Relaxed surfaces of RhCo2 (Pnma)

Miller indices refer to the conventional cell with roughly a = 5.8 Å, b = 2.9 Å, c = 8.8 Å. A slab's termination, or an adsorbate's site, needn't be the most stable one. Unless it was free, the lattice is the bulk crystal's, which may come from another functional.

A (210) slab (48 Co and 24 Rh atoms, net moment 118.3 μB), relaxed in r2SCAN:
72
Lattice="8.2113 0 0 0 8.6499 0 0 0 24.8416" pbc="T T F"
Co 1.265 0.826 7.241
Co 5.371 3.499 7.241
Rh 7.463 5.042 7.261
Rh 3.357 7.933 7.261
Co 3.44 1.97 7.357
Co 7.545 2.355 7.357
Co 1.43 6.294 7.36
Co 5.535 6.681 7.36
Rh 5.689 0.691 7.459
Rh 1.583 3.634 7.459
Co 3.597 5.195 7.536
Co 7.702 7.78 7.536
Co 7.676 0.869 9.217
Co 3.57 3.456 9.217
Rh 5.655 5.013 9.225
Rh 1.55 7.962 9.225
Co 1.675 1.932 9.315
Co 5.78 2.393 9.315
Co 7.917 6.248 9.41
Co 3.812 6.727 9.41
Rh 3.902 0.669 9.466
Rh 8.007 3.655 9.466
Co 1.886 5.212 9.49
Co 5.992 7.763 9.49
Co 5.865 0.87 11.23
Co 1.759 3.455 11.23
Rh 3.828 5 11.283
Rh 7.933 7.975 11.283
Co 8.059 1.951 11.366
Co 3.954 2.373 11.366
Co 6.07 6.264 11.442
Co 1.964 6.711 11.442
Rh 2.07 0.67 11.53
Rh 6.176 3.655 11.53
Co 0.059 5.191 11.562
Co 4.164 7.784 11.562
Co 4.047 0.866 13.28
Co 8.153 3.459 13.28
Rh 2.036 4.995 13.312
Rh 6.141 7.98 13.312
Co 6.247 1.939 13.4
Co 2.141 2.386 13.4
Co 4.257 6.276 13.476
Co 0.152 6.698 13.476
Rh 0.278 0.675 13.559
Rh 4.384 3.65 13.559
Co 6.452 5.195 13.611
Co 2.347 7.78 13.611
Co 2.22 0.887 15.352
Co 4.4 1.923 15.431
Co 0.294 2.402 15.431
Co 6.325 3.438 15.352
Rh 0.204 4.994 15.376
Rh 4.31 7.98 15.376
Co 2.431 6.257 15.527
Co 6.537 6.718 15.527
Rh 6.661 0.688 15.617
Rh 2.556 3.637 15.617
Co 4.641 5.194 15.625
Co 0.535 7.781 15.625
Co 0.509 0.87 17.305
Co 4.615 3.455 17.305
Rh 6.628 5.016 17.383
Rh 2.522 7.959 17.383
Co 2.676 1.969 17.482
Co 6.782 2.356 17.482
Co 0.666 6.295 17.484
Co 4.772 6.68 17.484
Rh 4.854 0.717 17.581
Rh 0.748 3.608 17.581
Co 2.84 5.151 17.6
Co 6.946 7.824 17.6
